Relaxed point defects in TiNb3N6 (P21/m)

Each is one defect in a periodic cell, named by the atoms that it adds and removes. Nearby atoms may have rearranged, and its site needn't be the most stable one. Unless it was free, the lattice is the bulk crystal's, which may come from another functional.

One N vacancy (N47Nb24Ti8), relaxed in r2SCAN:
79
Lattice="0.0717 5.9538 -7.9878 -0.0717 5.9538 7.9878 8.1992 -5.9538 -0.0013" pbc="T T T"
N 5.201 2.229 -7.586
Nb 4.007 3.73 -6.494
N 1.911 3.709 -6.354
N 6.032 0.744 -5.542
Ti 8.111 0.744 -5.463
N 3.766 2.222 -4.991
N 3.817 5.256 -5.013
N 1.006 5.207 -4.417
Nb 5.758 -0.725 -3.952
Nb 5.758 2.213 -3.952
Nb 2.511 3.71 -4.005
Nb 2.506 6.698 -3.989
N 7.28 -2.23 -3.573
N 7.291 0.744 -3.588
N 7.28 3.718 -3.573
N 4.471 0.744 -2.977
N 4.462 3.673 -2.95
Ti 0.169 2.331 -2.479
Ti 0.175 5.232 -2.546
Ti 0.175 8.164 -2.546
N 2.23 2.237 -2.384
N 2.245 5.203 -2.423
N 2.245 8.193 -2.423
N 6.38 -0.74 -1.665
N 6.38 2.228 -1.665
N 6.349 5.239 -1.708
Nb 4.269 5.189 -1.462
Nb 4.273 -0.722 -1.443
Nb 4.273 2.21 -1.443
N 0.318 0.744 -1.113
N 0.412 6.698 -1.063
N 0.372 3.732 -1.048
N 0.372 9.664 -1.048
N 3.056 0.744 -0.422
N 3.102 3.724 -0.388
N 3.126 6.698 -0.391
Nb 6.602 0.744 -0.217
Nb 6.624 -2.226 -0.061
Nb 6.624 3.714 -0.061
Nb 1.551 -0.75 0.015
Nb 1.551 2.238 0.015
Nb 1.574 5.202 -0.005
Nb 6.666 6.698 -0.023
Nb 1.574 8.194 -0.005
N 5.129 5.213 0.401
N 5.142 -0.688 0.499
N 5.142 2.176 0.499
N 7.818 -3.718 1.026
N 7.784 -0.725 1.042
N 7.784 2.214 1.042
N 7.818 5.207 1.026
Nb 3.851 0.744 1.433
Nb 3.935 3.712 1.494
Nb 3.973 6.698 1.511
N 1.808 0.744 1.605
N 1.84 3.733 1.633
N 1.873 6.698 1.585
Ti 0.082 6.698 2.294
N 5.931 -2.236 2.478
Ti 8.019 -2.219 2.534
N 5.931 3.725 2.478
Ti 8.019 3.707 2.534
N 3.745 2.187 2.975
N 3.695 5.221 2.997
N 0.934 2.236 3.571
N 0.908 5.232 3.619
N 0.908 8.164 3.619
N 6.786 0.744 3.668
Nb 2.439 3.732 3.983
Nb 5.622 -0.824 4.088
Nb 5.622 2.312 4.088
Nb 2.423 6.698 4.061
N 4.39 0.744 5.029
N 4.391 3.77 5.038
Ti 0.097 5.111 5.509
N 2.158 5.205 5.604
N 6.278 2.204 6.279
Nb 4.197 2.253 6.526
N 3.031 3.718 7.599
